Relaxed point defects in Hf3TaN2 (P21/m)

Each is one defect in a periodic cell, named by the atoms that it adds and removes. Nearby atoms may have rearranged, and its site needn't be the most stable one. Unless it was free, the lattice is the bulk crystal's, which may come from another functional.

One N vacancy (Hf24N15Ta8), relaxed in r2SCAN:
47
Lattice="-4.9552 6.3145 -5.5454 -4.9552 -6.3145 -5.5454 -5.134 -6.3145 5.5356" pbc="T T T"
Hf -8.68 -3.165 -7.391
Hf -8.686 0.006 -7.398
Ta -11.17 -4.727 -6.488
Ta -6.147 -4.649 -6.526
Ta -6.154 1.572 -6.473
Hf -6.235 -1.568 -6.445
Hf -6.223 4.707 -6.447
N -9.997 -3.15 -5.547
N -4.955 0 -5.545
N -4.957 3.119 -5.543
Hf -8.744 -4.732 -4.653
Hf -8.722 1.571 -4.655
Ta -8.8 -1.568 -4.615
Hf -11.315 -6.315 -3.709
Hf -6.234 -6.326 -3.688
Hf -11.318 -3.153 -3.702
Hf -6.263 -3.162 -3.708
Hf -6.275 -0.009 -3.693
Hf -6.265 3.165 -3.706
N -12.589 -7.88 -2.814
N -7.543 -7.89 -2.831
N -12.543 -4.743 -2.76
N -7.489 -4.734 -2.769
N -7.555 -1.58 -2.786
N -2.501 -1.571 -2.795
N -7.502 1.576 -2.724
N -2.455 1.566 -2.741
Hf -8.77 -6.306 -1.862
Hf -3.726 -3.162 -1.853
Hf -8.811 0.012 -1.867
Hf -8.779 -9.479 -1.849
Hf -8.782 -3.153 -1.847
Hf -3.729 0.001 -1.847
Hf -6.323 -7.886 -0.901
Ta -6.244 -4.747 -0.94
Hf -6.3 -1.582 -0.902
N -10.087 -9.433 -0.012
N -5.045 -6.314 -0.005
N -5.047 -3.164 -0.008
N -5.045 0 -0.005
Hf -8.821 -11.022 0.892
Ta -8.89 -7.887 0.917
Hf -8.809 -4.747 0.89
Ta -3.874 -1.588 0.932
Ta -8.897 -1.666 0.971
Hf -6.359 -6.321 1.843
Hf -6.364 -3.15 1.836
